Relaxed structures: I4/mmm MoSi2(101) on P6/mmm TaB2(10-11)

1 cell of MoSi2(101) on 1 of TaB2(10-11), with [010] along [1-210]; the film is strained by +0.7% and −3.6% in the plane and +1.0% along its normal. The learned potential PET-MAD placed the film on the substrate, for up to three pairs of terminations. DFT then relaxed up to 6 Å on each side of the interface, with the rest of the substrate held and the rest of the film rigid, and the same atoms of each slab alone.

The interface (12 B, 4 Mo, 8 Si and 6 Ta atoms), relaxed in r2SCAN+rVV10:
30
Lattice="3.082 0 0 -1.541 4.2523 0 0 0 38.4" pbc="T T F"
B 0.002 1.838 7.514
B 1.542 2.491 7.79
Ta 1.542 0.058 7.92
B 1.542 3.587 9.556
Ta 0.002 1.771 9.911
B 0 4.177 10.235
B 1.541 1.073 11.626
Ta 1.541 3.482 11.968
B 0 1.632 12.317
B 0 2.749 13.702
Ta 1.551 0.899 14.027
B 1.542 3.31 14.393
B 0.006 0.194 15.757
Ta 0.007 2.58 16.118
B 1.546 0.747 16.475
B 1.547 1.86 17.923
Ta 0.004 0.027 18.103
B 0.007 2.309 18.698
Si 0.005 3.638 20.241
Mo 0.003 1.138 21.121
Si 1.543 2.944 22.092
Si 1.545 0.534 23.058
Mo 0.004 2.348 24.077
Si 1.545 4.166 25.066
Si 1.546 1.749 26.06
Mo 0.005 3.568 27.038
Si 0.006 1.121 28.061
Si 1.547 2.946 29.06
Mo 1.548 0.49 29.956
Si 0.005 2.309 30.922

The strained slab of I4/mmm MoSi2(101) alone (4 Mo and 8 Si atoms), relaxed in r2SCAN+rVV10:
12
Lattice="3.082 0 0 -1.541 4.2523 0 0 0 24" pbc="T T F"
Si -0.016 3.637 6.627
Mo -0.005 1.182 7.573
Si 1.532 2.968 8.477
Si 1.532 0.552 9.492
Mo -0.008 2.379 10.512
Si 1.533 4.202 11.497
Si 1.535 1.782 12.493
Mo -0.006 3.602 13.472
Si -0.005 1.155 14.495
Si 1.536 2.98 15.494
Mo 1.537 0.524 16.39
Si -0.006 2.343 17.357
